Relaxed structures from a DFT study of these cases:
- WF6 adsorbed on amorphous HfO2 with 6.7 OH per nm²
- the reaction WF6 → WF5* + F* on amorphous HfO2 with 6.7 OH per nm²
- the reaction O-H* + WF6 → O-WF5* + HF on amorphous HfO2 with 6.7 OH per nm²

They can include metastable forms and reference structures, such as a clean host or a free molecule. Learned potentials proposed many of the starting structures, and made any amorphous part.

A slab (F6H14Hf28O63W), relaxed in r2SCAN+rVV10 with the first 49 atoms held:
112
Lattice="11.0452 0 0 -0.3012 10.8186 0 0 0 32.5" pbc="T T F"
H 3.936 6.808 6
O 4.146 7.474 6.655
H 0.503 1.544 7.021
H 2.618 3.776 7.006
O 1.034 0.885 7.479
O 1.971 3.436 7.627
H 6.892 8.544 7.691
O 1.544 9.102 7.87
O 9.528 8.735 8.066
Hf 3.057 7.979 8.209
H 4.377 10.627 8.22
O 2.018 6.307 8.3
O 4.565 9.685 8.312
O 6.901 8.256 8.61
Hf -0.088 9.996 8.558
O 10.165 4.413 8.75
Hf 2.333 1.742 8.914
O 4.261 1.958 8.916
Hf 1.026 4.792 8.981
H 6.879 6.044 8.958
O 9.872 0.572 9.287
O 6.962 5.309 9.578
O 7.57 2.533 9.751
Hf 8.725 8.243 9.782
O 1.72 0.124 9.932
Hf 5.617 9.168 10.042
O 1.548 3.061 10.13
Hf 8.717 4.309 10.109
O 3.958 7.954 10.117
Hf 5.618 2.347 10.356
O 9.403 6.454 10.39
O 10.53 9.066 10.431
O 5.564 0.263 10.567
Hf 8.797 1.012 10.78
O 7.66 9.826 10.836
O 0.983 5.385 10.872
O 5.046 4.194 10.951
O 6.887 7.56 10.973
O 9.74 2.813 11.216
Hf 6.206 5.764 11.69
O 1.466 8.172 11.661
Hf 0.732 10.249 11.7
Hf -0.152 6.857 11.828
Hf 0.517 3.438 11.92
O 7.726 4.499 11.956
O 4.279 2.08 12.061
O 6.846 1.814 12.203
Hf 3.387 7.977 12.179
O 5.192 9.052 12.168
O 10.016 0.204 12.239
O 1.062 1.507 12.449
O 4.191 6.152 12.375
O 10.261 5.018 12.582
O 2.826 10.154 12.581
Hf 5.159 0.322 12.68
Hf 4.039 3.956 12.815
O 9.396 8.151 12.789
Hf 7.355 8.662 12.77
O 2.042 4.113 13.138
O 6.805 6.851 13.43
O 6.671 10.441 13.529
Hf 7.444 3.206 13.555
O 5.793 4.346 13.589
O 0.467 9.971 13.745
O 0.382 6.842 13.863
Hf 10.74 1.083 13.99
O 8.848 1.754 14.243
O -0.013 3.149 14.246
O 2.99 8.064 14.264
O 3.787 2.804 14.644
Hf 10.214 5.14 14.566
O 4.377 0.202 14.654
Hf 10.111 8.623 14.737
Hf 2.305 9.931 14.698
H 4.945 6.478 14.836
O 6.533 1.921 14.912
O 8.261 4.71 14.857
O 7.867 8.721 14.951
Hf 1.919 3.503 15.118
Hf 7.859 0.183 15.173
O 3.153 5.283 15.162
O 1.517 1.232 15.384
Hf 7.491 6.622 15.43
Hf 1.78 6.815 15.434
O 9.574 10.545 15.36
O 9.544 6.847 15.543
O 5.377 6.464 15.706
O 0.715 5.054 15.845
O 0.871 8.608 15.799
Hf 4.9 1.741 15.933
H 1.407 1.056 16.347
O 6.514 0.278 16.722
O 2.858 9.965 16.772
O 5.56 3.603 16.855
H 6.505 3.787 16.921
Hf 4.233 5.23 16.95
O 2.869 3.552 17.075
O 7.4 6.32 17.345
O 2.702 6.693 17.272
H 5.963 10.549 17.481
F 4.202 1.263 17.817
H 2.681 2.964 17.82
F 1.875 1.004 18
H 6.727 6.271 18.038
H 2.689 7.301 18.031
W 2.795 10.346 18.504
O 4.91 5.869 18.669
F 4.67 10.056 18.735
F 1.086 9.723 18.887
F 3.007 8.546 19.144
H 4.69 6.562 19.295
F 3.199 0.496 20.095

A slab (F6H14Hf28O63W), relaxed in r2SCAN+rVV10 with the first 49 atoms held:
112
Lattice="11.0452 0 0 -0.3012 10.8186 0 0 0 32.5" pbc="T T F"
H 3.936 6.808 6
O 4.146 7.474 6.655
H 0.503 1.544 7.021
H 2.618 3.776 7.006
O 1.034 0.885 7.479
O 1.971 3.436 7.627
H 6.892 8.544 7.691
O 1.544 9.102 7.87
O 9.528 8.735 8.066
Hf 3.057 7.979 8.209
H 4.377 10.627 8.22
O 2.018 6.307 8.3
O 4.565 9.685 8.312
O 6.901 8.256 8.61
Hf -0.088 9.996 8.558
O 10.165 4.413 8.75
Hf 2.333 1.742 8.914
O 4.261 1.958 8.916
Hf 1.026 4.792 8.981
H 6.879 6.044 8.958
O 9.872 0.572 9.287
O 6.962 5.309 9.578
O 7.57 2.533 9.751
Hf 8.725 8.243 9.782
O 1.72 0.124 9.932
Hf 5.617 9.168 10.042
O 1.548 3.061 10.13
Hf 8.717 4.309 10.109
O 3.958 7.954 10.117
Hf 5.618 2.347 10.356
O 9.403 6.454 10.39
O 10.53 9.066 10.431
O 5.564 0.263 10.567
Hf 8.797 1.012 10.78
O 7.66 9.826 10.836
O 0.983 5.385 10.872
O 5.046 4.194 10.951
O 6.887 7.56 10.973
O 9.74 2.813 11.216
Hf 6.206 5.764 11.69
O 1.466 8.172 11.661
Hf 0.732 10.249 11.7
Hf -0.152 6.857 11.828
Hf 0.517 3.438 11.92
O 7.726 4.499 11.956
O 4.279 2.08 12.061
O 6.846 1.814 12.203
Hf 3.387 7.977 12.179
O 5.192 9.052 12.168
O 9.97 0.189 12.263
O 0.989 1.511 12.38
O 4.145 6.129 12.362
Hf 5.167 0.31 12.64
O 2.786 10.199 12.554
O 10.304 5.049 12.694
Hf 7.382 8.716 12.742
Hf 4.029 3.923 12.768
O 9.425 8.099 12.803
O 2.078 3.983 13.164
O 6.705 6.942 13.454
O 6.703 10.492 13.474
Hf 7.445 3.174 13.59
O 5.787 4.377 13.558
O 0.437 9.902 13.717
Hf 10.767 1.072 14.005
O 0.429 6.822 14.021
O 8.872 1.797 14.248
O 3.072 8.148 14.249
O 0.018 3.214 14.36
O 4.472 0.166 14.531
O 3.952 2.803 14.639
O 8.219 4.805 14.725
Hf 10.167 5.133 14.711
Hf 2.284 10.131 14.733
Hf 10.133 8.617 14.755
O 7.913 8.808 14.83
H 5.615 5.007 14.897
O 6.551 1.938 15.03
Hf 7.869 0.21 15.137
O 1.596 1.124 15.055
Hf 2.003 3.131 15.104
Hf 7.355 6.775 15.378
Hf 1.988 7.008 15.447
O 9.594 10.553 15.372
O 2.731 5.049 15.535
O 9.39 6.887 15.591
O 5.638 5.517 15.783
O 0.995 8.718 15.881
Hf 4.835 1.521 16.02
O 0.466 5.779 16.498
O 6.463 0.076 16.68
O 3.174 10.701 16.679
F 9.744 4.183 16.812
F 0.816 3.276 16.902
O 3.236 2.751 16.98
Hf 4.174 4.854 17.048
O 6.677 7.696 17.002
H 6.002 10.007 17.041
H 6.493 3.421 17.091
O 3.294 6.886 17.074
O 5.566 3.198 17.235
H 2.566 10.721 17.424
H 2.657 2.548 17.722
H 6.164 7.221 17.67
H 3.548 7.465 17.797
W 0.15 4.882 18.022
F 2.105 4.642 18.327
F 9.59 5.552 18.673
O 4.938 5.677 18.678
F 0.684 6.291 19.093
F -0.062 3.44 19.183
H 5.539 5.211 19.264

A slab (F6H14Hf28O63W), relaxed in r2SCAN+rVV10 with the first 49 atoms held:
112
Lattice="11.0452 0 0 -0.3012 10.8186 0 0 0 32.5" pbc="T T F"
H 3.936 6.808 6
O 4.146 7.474 6.655
H 0.503 1.544 7.021
H 2.618 3.776 7.006
O 1.034 0.885 7.479
O 1.971 3.436 7.627
H 6.892 8.544 7.691
O 1.544 9.102 7.87
O 9.528 8.735 8.066
Hf 3.057 7.979 8.209
H 4.377 10.627 8.22
O 2.018 6.307 8.3
O 4.565 9.685 8.312
O 6.901 8.256 8.61
Hf -0.088 9.996 8.558
O 10.165 4.413 8.75
Hf 2.333 1.742 8.914
O 4.261 1.958 8.916
Hf 1.026 4.792 8.981
H 6.879 6.044 8.958
O 9.872 0.572 9.287
O 6.962 5.309 9.578
O 7.57 2.533 9.751
Hf 8.725 8.243 9.782
O 1.72 0.124 9.932
Hf 5.617 9.168 10.042
O 1.548 3.061 10.13
Hf 8.717 4.309 10.109
O 3.958 7.954 10.117
Hf 5.618 2.347 10.356
O 9.403 6.454 10.39
O 10.53 9.066 10.431
O 5.564 0.263 10.567
Hf 8.797 1.012 10.78
O 7.66 9.826 10.836
O 0.983 5.385 10.872
O 5.046 4.194 10.951
O 6.887 7.56 10.973
O 9.74 2.813 11.216
Hf 6.206 5.764 11.69
O 1.466 8.172 11.661
Hf 0.732 10.249 11.7
Hf -0.152 6.857 11.828
Hf 0.517 3.438 11.92
O 7.726 4.499 11.956
O 4.279 2.08 12.061
O 6.846 1.814 12.203
Hf 3.387 7.977 12.179
O 5.192 9.052 12.168
O 10.016 0.2 12.24
O 4.178 6.137 12.342
O 1.065 1.505 12.445
O 10.265 5.013 12.586
O 2.823 10.152 12.571
Hf 5.151 0.312 12.67
Hf 4.023 3.951 12.805
O 9.405 8.138 12.773
Hf 7.361 8.69 12.752
O 2.044 4.1 13.143
O 6.778 6.899 13.452
O 6.66 10.464 13.523
Hf 7.473 3.197 13.569
O 5.791 4.355 13.582
O 0.472 9.965 13.742
O 0.376 6.846 13.871
Hf 10.754 1.082 13.991
O 8.855 1.746 14.219
O -0.01 3.144 14.257
O 2.995 8.053 14.25
O 4.384 0.165 14.639
Hf 10.205 5.143 14.572
O 3.814 2.797 14.681
Hf 10.135 8.622 14.728
Hf 2.307 9.91 14.697
O 8.267 4.709 14.869
H 5.618 5.188 14.877
O 7.917 8.789 14.867
O 6.556 1.961 14.969
Hf 1.922 3.486 15.135
Hf 7.881 0.176 15.165
O 3.171 5.245 15.19
O 1.534 1.216 15.379
Hf 1.817 6.793 15.427
Hf 7.485 6.76 15.431
O 9.603 10.557 15.37
O 9.525 6.853 15.565
O 5.714 5.694 15.746
O 0.719 5.055 15.839
O 0.884 8.585 15.793
Hf 4.906 1.664 15.949
H 1.412 1.026 16.341
O 6.506 0.209 16.693
O 2.878 9.88 16.758
Hf 4.218 5.104 17
O 5.446 3.373 17.127
O 2.764 3.522 17.126
H 6.382 3.598 17.109
O 2.767 6.678 17.246
O 7.111 7.407 17.224
H 5.991 10.414 17.413
F 4.102 1.186 17.797
H 2.641 2.855 17.815
H 6.48 7.053 17.865
F 1.795 0.876 17.97
H 2.749 7.278 18.013
W 2.768 10.261 18.491
O 4.978 5.913 18.612
F 1.077 9.571 18.839
F 4.643 10.033 18.753
H 4.715 6.608 19.219
F 3.032 8.471 19.152
F 3.108 0.423 20.075

A slab (F6H14Hf28O63W), relaxed in r2SCAN+rVV10 with the first 49 atoms held:
112
Lattice="11.0452 0 0 -0.3012 10.8186 0 0 0 32.5" pbc="T T F"
H 3.936 6.808 6
O 4.146 7.474 6.655
H 0.503 1.544 7.021
H 2.618 3.776 7.006
O 1.034 0.885 7.479
O 1.971 3.436 7.627
H 6.892 8.544 7.691
O 1.544 9.102 7.87
O 9.528 8.735 8.066
Hf 3.057 7.979 8.209
H 4.377 10.627 8.22
O 2.018 6.307 8.3
O 4.565 9.685 8.312
O 6.901 8.256 8.61
Hf -0.088 9.996 8.558
O 10.165 4.413 8.75
Hf 2.333 1.742 8.914
O 4.261 1.958 8.916
Hf 1.026 4.792 8.981
H 6.879 6.044 8.958
O 9.872 0.572 9.287
O 6.962 5.309 9.578
O 7.57 2.533 9.751
Hf 8.725 8.243 9.782
O 1.72 0.124 9.932
Hf 5.617 9.168 10.042
O 1.548 3.061 10.13
Hf 8.717 4.309 10.109
O 3.958 7.954 10.117
Hf 5.618 2.347 10.356
O 9.403 6.454 10.39
O 10.53 9.066 10.431
O 5.564 0.263 10.567
Hf 8.797 1.012 10.78
O 7.66 9.826 10.836
O 0.983 5.385 10.872
O 5.046 4.194 10.951
O 6.887 7.56 10.973
O 9.74 2.813 11.216
Hf 6.206 5.764 11.69
O 1.466 8.172 11.661
Hf 0.732 10.249 11.7
Hf -0.152 6.857 11.828
Hf 0.517 3.438 11.92
O 7.726 4.499 11.956
O 4.279 2.08 12.061
O 6.846 1.814 12.203
Hf 3.387 7.977 12.179
O 5.192 9.052 12.168
O 9.954 0.173 12.258
O 0.981 1.477 12.334
O 4.172 6.116 12.327
Hf 5.161 0.301 12.644
O 10.29 5.036 12.582
O 2.797 10.183 12.554
Hf 4.021 4.005 12.761
O 9.407 8.104 12.823
Hf 7.386 8.684 12.756
O 2.086 3.871 13.161
O 6.767 6.853 13.451
O 6.702 10.451 13.5
Hf 7.464 3.12 13.602
O 5.768 4.263 13.602
O 0.447 9.903 13.729
O 0.413 6.852 13.903
Hf 10.779 1.065 13.98
O -0.075 3.151 14.212
O 3.022 8.115 14.245
O 8.847 1.736 14.292
O 4.441 0.136 14.543
Hf 10.252 5.141 14.566
O 8.279 4.721 14.793
H 5.717 5.014 14.838
Hf 10.166 8.607 14.792
Hf 2.248 10.089 14.76
O 7.87 8.709 14.887
O 6.516 1.858 15.023
O 3.201 5.212 14.998
O 1.562 1.228 15.066
Hf 7.897 0.136 15.166
Hf 1.862 3.325 15.162
O 3.896 2.878 15.284
Hf 7.496 6.631 15.349
O 9.601 10.519 15.346
Hf 1.93 6.801 15.369
O 9.506 6.815 15.582
O 0.759 5.034 15.811
O 5.816 5.455 15.761
O 0.989 8.625 15.852
Hf 4.914 1.351 16.087
O 3.109 10.708 16.709
O 6.592 0.074 16.802
Hf 4.194 4.703 16.782
O 2.386 3.597 17.242
O 2.954 6.466 17.162
O 7.104 7.096 17.384
F 8.803 8.86 17.427
H 6.32 10.192 17.473
H 2.522 10.742 17.471
O 5.103 2.873 17.565
H 1.709 4.134 17.669
H 6.328 6.596 17.768
H 3.142 6.936 17.978
H 5.703 2.925 18.311
O 5.047 5.607 18.379
F 9.184 6.263 18.489
W 8.296 7.84 18.94
F 6.861 9.095 18.857
H 5.521 5.325 19.162
F 10.074 8.281 19.296
F 7.182 6.597 19.805
F 8.251 8.496 20.676

A slab (F6H14Hf28O63W), relaxed in r2SCAN+rVV10 with the first 49 atoms held:
112
Lattice="11.0452 0 0 -0.3012 10.8186 0 0 0 32.5" pbc="T T F"
H 3.936 6.808 6
O 4.146 7.474 6.655
H 0.503 1.544 7.021
H 2.618 3.776 7.006
O 1.034 0.885 7.479
O 1.971 3.436 7.627
H 6.892 8.544 7.691
O 1.544 9.102 7.87
O 9.528 8.735 8.066
Hf 3.057 7.979 8.209
H 4.377 10.627 8.22
O 2.018 6.307 8.3
O 4.565 9.685 8.312
O 6.901 8.256 8.61
Hf -0.088 9.996 8.558
O 10.165 4.413 8.75
Hf 2.333 1.742 8.914
O 4.261 1.958 8.916
Hf 1.026 4.792 8.981
H 6.879 6.044 8.958
O 9.872 0.572 9.287
O 6.962 5.309 9.578
O 7.57 2.533 9.751
Hf 8.725 8.243 9.782
O 1.72 0.124 9.932
Hf 5.617 9.168 10.042
O 1.548 3.061 10.13
Hf 8.717 4.309 10.109
O 3.958 7.954 10.117
Hf 5.618 2.347 10.356
O 9.403 6.454 10.39
O 10.53 9.066 10.431
O 5.564 0.263 10.567
Hf 8.797 1.012 10.78
O 7.66 9.826 10.836
O 0.983 5.385 10.872
O 5.046 4.194 10.951
O 6.887 7.56 10.973
O 9.74 2.813 11.216
Hf 6.206 5.764 11.69
O 1.466 8.172 11.661
Hf 0.732 10.249 11.7
Hf -0.152 6.857 11.828
Hf 0.517 3.438 11.92
O 7.726 4.499 11.956
O 4.279 2.08 12.061
O 6.846 1.814 12.203
Hf 3.387 7.977 12.179
O 5.192 9.052 12.168
O 9.955 0.162 12.263
O 0.974 1.478 12.336
O 4.171 6.111 12.327
O 2.793 10.174 12.546
Hf 5.161 0.303 12.638
O 10.304 5.035 12.599
Hf 7.384 8.703 12.747
Hf 4.02 4.007 12.763
O 9.407 8.087 12.793
O 2.085 3.857 13.173
O 6.73 6.89 13.467
O 6.691 10.46 13.501
Hf 7.478 3.122 13.608
O 5.766 4.237 13.607
O 0.446 9.9 13.726
O 0.395 6.866 13.92
Hf 10.789 1.062 13.989
O 3.022 8.106 14.24
O 8.858 1.723 14.252
O -0.074 3.153 14.251
O 4.417 0.159 14.524
Hf 10.23 5.151 14.585
O 8.28 4.704 14.775
Hf 10.16 8.591 14.755
O 7.948 8.765 14.839
Hf 2.245 10.086 14.754
H 5.806 4.862 14.914
O 3.205 5.188 15.014
O 1.583 1.22 15.056
O 6.549 1.857 15.084
Hf 7.916 0.132 15.163
Hf 1.865 3.327 15.18
O 3.899 2.852 15.337
Hf 7.423 6.695 15.371
Hf 1.94 6.8 15.376
O 9.637 10.52 15.4
O 9.462 6.835 15.622
O 0.751 5.051 15.836
O 5.897 5.301 15.836
O 0.994 8.614 15.861
Hf 4.929 1.306 16.093
O 6.186 10.631 16.67
O 3.106 10.664 16.707
Hf 4.213 4.662 16.801
O 6.628 7.644 16.947
H 6.087 9.691 16.919
F 8.489 1.637 17.147
O 3 6.466 17.156
F 10.948 2.269 17.306
O 2.377 3.615 17.272
F 9.203 4.177 17.411
H 6.053 7.132 17.535
H 2.501 10.701 17.453
O 5.092 2.795 17.613
H 1.722 4.214 17.649
H 3.208 6.932 17.969
W 9.487 2.629 18.356
H 5.536 2.811 18.462
O 4.939 5.519 18.491
H 5.655 5.168 19.023
F 7.934 2.967 19.294
F 9.768 1.116 19.354
F 10.515 3.562 19.551

A slab (F6H14Hf28O63W), relaxed in r2SCAN+rVV10 with the first 49 atoms held:
112
Lattice="11.0452 0 0 -0.3012 10.8186 0 0 0 32.5" pbc="T T F"
H 3.936 6.808 6
O 4.146 7.474 6.655
H 0.503 1.544 7.021
H 2.618 3.776 7.006
O 1.034 0.885 7.479
O 1.971 3.436 7.627
H 6.892 8.544 7.691
O 1.544 9.102 7.87
O 9.528 8.735 8.066
Hf 3.057 7.979 8.209
H 4.377 10.627 8.22
O 2.018 6.307 8.3
O 4.565 9.685 8.312
O 6.901 8.256 8.61
Hf -0.088 9.996 8.558
O 10.165 4.413 8.75
Hf 2.333 1.742 8.914
O 4.261 1.958 8.916
Hf 1.026 4.792 8.981
H 6.879 6.044 8.958
O 9.872 0.572 9.287
O 6.962 5.309 9.578
O 7.57 2.533 9.751
Hf 8.725 8.243 9.782
O 1.72 0.124 9.932
Hf 5.617 9.168 10.042
O 1.548 3.061 10.13
Hf 8.717 4.309 10.109
O 3.958 7.954 10.117
Hf 5.618 2.347 10.356
O 9.403 6.454 10.39
O 10.53 9.066 10.431
O 5.564 0.263 10.567
Hf 8.797 1.012 10.78
O 7.66 9.826 10.836
O 0.983 5.385 10.872
O 5.046 4.194 10.951
O 6.887 7.56 10.973
O 9.74 2.813 11.216
Hf 6.206 5.764 11.69
O 1.466 8.172 11.661
Hf 0.732 10.249 11.7
Hf -0.152 6.857 11.828
Hf 0.517 3.438 11.92
O 7.726 4.499 11.956
O 4.279 2.08 12.061
O 6.846 1.814 12.203
Hf 3.387 7.977 12.179
O 5.192 9.052 12.168
O 9.97 0.191 12.263
O 0.992 1.513 12.384
O 4.146 6.129 12.364
Hf 5.17 0.312 12.641
O 2.784 10.199 12.553
O 10.301 5.046 12.69
Hf 7.382 8.715 12.741
Hf 4.029 3.921 12.773
O 9.424 8.099 12.804
O 2.078 3.992 13.172
O 6.706 6.941 13.457
O 6.707 10.491 13.468
Hf 7.44 3.174 13.591
O 5.783 4.377 13.573
O 0.435 9.9 13.715
Hf 10.766 1.073 14.006
O 0.429 6.816 14.01
O 3.07 8.146 14.244
O 8.872 1.8 14.251
O 0.018 3.213 14.362
O 4.471 0.153 14.53
O 3.941 2.791 14.634
O 8.218 4.81 14.721
Hf 10.167 5.131 14.707
Hf 2.282 10.128 14.73
Hf 10.133 8.618 14.753
O 7.907 8.807 14.831
H 5.63 5.004 14.948
O 6.543 1.922 15.009
Hf 7.868 0.21 15.134
O 1.589 1.116 15.065
Hf 2.001 3.124 15.112
Hf 7.359 6.777 15.377
Hf 1.988 6.999 15.437
O 9.593 10.551 15.37
O 2.715 5.035 15.577
O 9.392 6.887 15.586
O 5.659 5.527 15.822
O 0.994 8.709 15.875
Hf 4.833 1.515 16.018
O 0.463 5.8 16.505
O 6.468 0.078 16.681
O 3.178 10.681 16.68
F 9.745 4.184 16.799
F 0.812 3.284 16.911
O 3.232 2.735 16.986
O 3.35 6.929 17.022
O 6.697 7.722 17.014
H 6.495 3.421 17.072
Hf 4.169 4.846 17.073
H 6.022 10.011 17.051
O 5.566 3.189 17.183
H 2.561 10.713 17.418
H 3.784 7.655 17.476
H 2.662 2.526 17.734
H 6.333 7.219 17.752
W 0.137 4.893 18.019
F 2.099 4.67 18.315
F 9.575 5.586 18.63
O 4.806 5.448 18.812
F 0.666 6.275 19.132
F -0.077 3.46 19.191
H 4.344 5.96 19.478

A slab (H14Hf28O63), relaxed in r2SCAN+rVV10 with the first 49 atoms held:
105
Lattice="11.0452 0 0 -0.3012 10.8186 0 0 0 32.5" pbc="T T F"
H 3.936 6.808 6
O 4.146 7.474 6.655
H 0.503 1.544 7.021
H 2.618 3.776 7.006
O 1.034 0.885 7.479
O 1.971 3.436 7.627
H 6.892 8.544 7.691
O 1.544 9.102 7.87
O 9.528 8.735 8.066
Hf 3.057 7.979 8.209
H 4.377 10.627 8.22
O 2.018 6.307 8.3
O 4.565 9.685 8.312
O 6.901 8.256 8.61
Hf -0.088 9.996 8.558
O 10.165 4.413 8.75
Hf 2.333 1.742 8.914
O 4.261 1.958 8.916
Hf 1.026 4.792 8.981
H 6.879 6.044 8.958
O 9.872 0.572 9.287
O 6.962 5.309 9.578
O 7.57 2.533 9.751
Hf 8.725 8.243 9.782
O 1.72 0.124 9.932
Hf 5.617 9.168 10.042
O 1.548 3.061 10.13
Hf 8.717 4.309 10.109
O 3.958 7.954 10.117
Hf 5.618 2.347 10.356
O 9.403 6.454 10.39
O 10.53 9.066 10.431
O 5.564 0.263 10.567
Hf 8.797 1.012 10.78
O 7.66 9.826 10.836
O 0.983 5.385 10.872
O 5.046 4.194 10.951
O 6.887 7.56 10.973
O 9.74 2.813 11.216
Hf 6.206 5.764 11.69
O 1.466 8.172 11.661
Hf 0.732 10.249 11.7
Hf -0.152 6.857 11.828
Hf 0.517 3.438 11.92
O 7.726 4.499 11.956
O 4.279 2.08 12.061
O 6.846 1.814 12.203
Hf 3.387 7.977 12.179
O 5.192 9.052 12.168
O 10.014 0.202 12.243
O 4.181 6.124 12.342
O 1.054 1.519 12.463
Hf 5.231 0.323 12.641
O 10.244 5.063 12.555
O 2.792 10.142 12.561
Hf 7.381 8.675 12.743
Hf 4.004 3.938 12.803
O 9.422 8.149 12.802
O 2.039 4.13 13.144
O 6.799 10.486 13.394
O 6.746 6.871 13.472
Hf 7.416 3.149 13.619
O 5.743 4.3 13.644
O 0.499 10.023 13.814
O 0.372 6.877 13.895
Hf 10.715 1.112 14.019
O 10.951 3.219 14.126
O 8.812 1.767 14.319
O 3.055 7.988 14.264
Hf 10.167 5.173 14.534
O 4.322 10.635 14.502
O 3.667 2.612 14.713
Hf 10.14 8.628 14.748
Hf 2.377 9.864 14.705
O 8.244 4.716 14.829
O 6.414 1.823 14.908
O 7.868 8.76 14.852
H 5.724 4.92 15.012
Hf 7.814 0.146 15.137
Hf 1.815 3.467 15.123
O 3.203 5.169 15.233
Hf 7.411 6.725 15.402
Hf 1.857 6.758 15.403
O 9.544 10.52 15.355
O 1.074 1.565 15.585
O 9.449 6.869 15.591
O 0.681 5.084 15.815
O 0.978 8.554 15.842
Hf 4.672 1.323 15.883
O 5.834 5.379 15.918
H 1.709 0.988 16.109
O 3.039 0.199 16.361
O 6.438 0.031 16.718
Hf 4.191 4.892 17.02
O 6.74 7.644 17.051
H 6.051 9.963 17.103
O 2.538 3.559 17.183
O 2.902 6.643 17.233
O 5.061 2.915 17.312
H 5.971 2.956 17.626
H 6.261 7.117 17.702
H 2.507 2.815 17.789
H 2.847 7.22 17.996
O 4.953 5.525 18.718
H 4.858 6.101 19.474

A slab (H14Hf28O63), relaxed in r2SCAN+rVV10 with the first 49 atoms held:
105
Lattice="11.0452 0 0 -0.3012 10.8186 0 0 0 32.5" pbc="T T F"
H 3.936 6.808 6
O 4.146 7.474 6.655
H 0.503 1.544 7.021
H 2.618 3.776 7.006
O 1.034 0.885 7.479
O 1.971 3.436 7.627
H 6.892 8.544 7.691
O 1.544 9.102 7.87
O 9.528 8.735 8.066
Hf 3.057 7.979 8.209
H 4.377 10.627 8.22
O 2.018 6.307 8.3
O 4.565 9.685 8.312
O 6.901 8.256 8.61
Hf -0.088 9.996 8.558
O 10.165 4.413 8.75
Hf 2.333 1.742 8.914
O 4.261 1.958 8.916
Hf 1.026 4.792 8.981
H 6.879 6.044 8.958
O 9.872 0.572 9.287
O 6.962 5.309 9.578
O 7.57 2.533 9.751
Hf 8.725 8.243 9.782
O 1.72 0.124 9.932
Hf 5.617 9.168 10.042
O 1.548 3.061 10.13
Hf 8.717 4.309 10.109
O 3.958 7.954 10.117
Hf 5.618 2.347 10.356
O 9.403 6.454 10.39
O 10.53 9.066 10.431
O 5.564 0.263 10.567
Hf 8.797 1.012 10.78
O 7.66 9.826 10.836
O 0.983 5.385 10.872
O 5.046 4.194 10.951
O 6.887 7.56 10.973
O 9.74 2.813 11.216
Hf 6.206 5.764 11.69
O 1.466 8.172 11.661
Hf 0.732 10.249 11.7
Hf -0.152 6.857 11.828
Hf 0.517 3.438 11.92
O 7.726 4.499 11.956
O 4.279 2.08 12.061
O 6.846 1.814 12.203
Hf 3.387 7.977 12.179
O 5.192 9.052 12.168
O 9.919 0.171 12.284
O 0.959 1.468 12.342
O 4.171 6.118 12.329
O 10.294 5.037 12.584
O 2.785 10.18 12.552
Hf 5.165 0.312 12.66
Hf 7.387 8.714 12.747
Hf 4.03 4.001 12.773
O 9.403 8.098 12.82
O 2.092 3.863 13.166
O 6.774 6.87 13.445
O 6.684 10.445 13.514
Hf 7.477 3.107 13.601
O 5.787 4.299 13.587
O 0.434 9.899 13.731
O 0.406 6.849 13.907
Hf 10.752 1.057 14.001
O -0.07 3.151 14.208
O 3.02 8.113 14.247
O 8.853 1.757 14.352
O 4.413 0.142 14.541
Hf 10.262 5.133 14.567
O 8.291 4.729 14.78
H 5.784 4.937 14.825
Hf 10.157 8.605 14.775
Hf 2.245 10.097 14.758
O 6.465 1.898 14.932
O 7.884 8.705 14.9
O 3.232 5.221 14.987
O 1.543 1.216 15.081
Hf 7.85 0.144 15.21
Hf 1.888 3.288 15.164
O 3.9 2.876 15.312
Hf 7.478 6.632 15.295
Hf 1.928 6.801 15.357
O 9.598 10.494 15.402
O 9.492 6.819 15.621
O 0.776 5.031 15.81
O 5.874 5.39 15.766
O 0.983 8.603 15.862
Hf 5.015 1.246 16.141
O 6.56 0.038 16.706
Hf 4.209 4.665 16.716
O 3.079 10.682 16.711
O 2.934 6.424 17.182
O 6.735 7.422 17.193
O 2.382 3.628 17.257
H 6.512 8.359 17.292
H 2.453 10.776 17.434
O 5.104 2.858 17.56
H 1.706 4.229 17.593
H 6.099 6.798 17.722
H 3.184 7.021 17.888
H 5.777 2.995 18.231
O 5.265 5.635 18.276
H 4.999 5.691 19.195
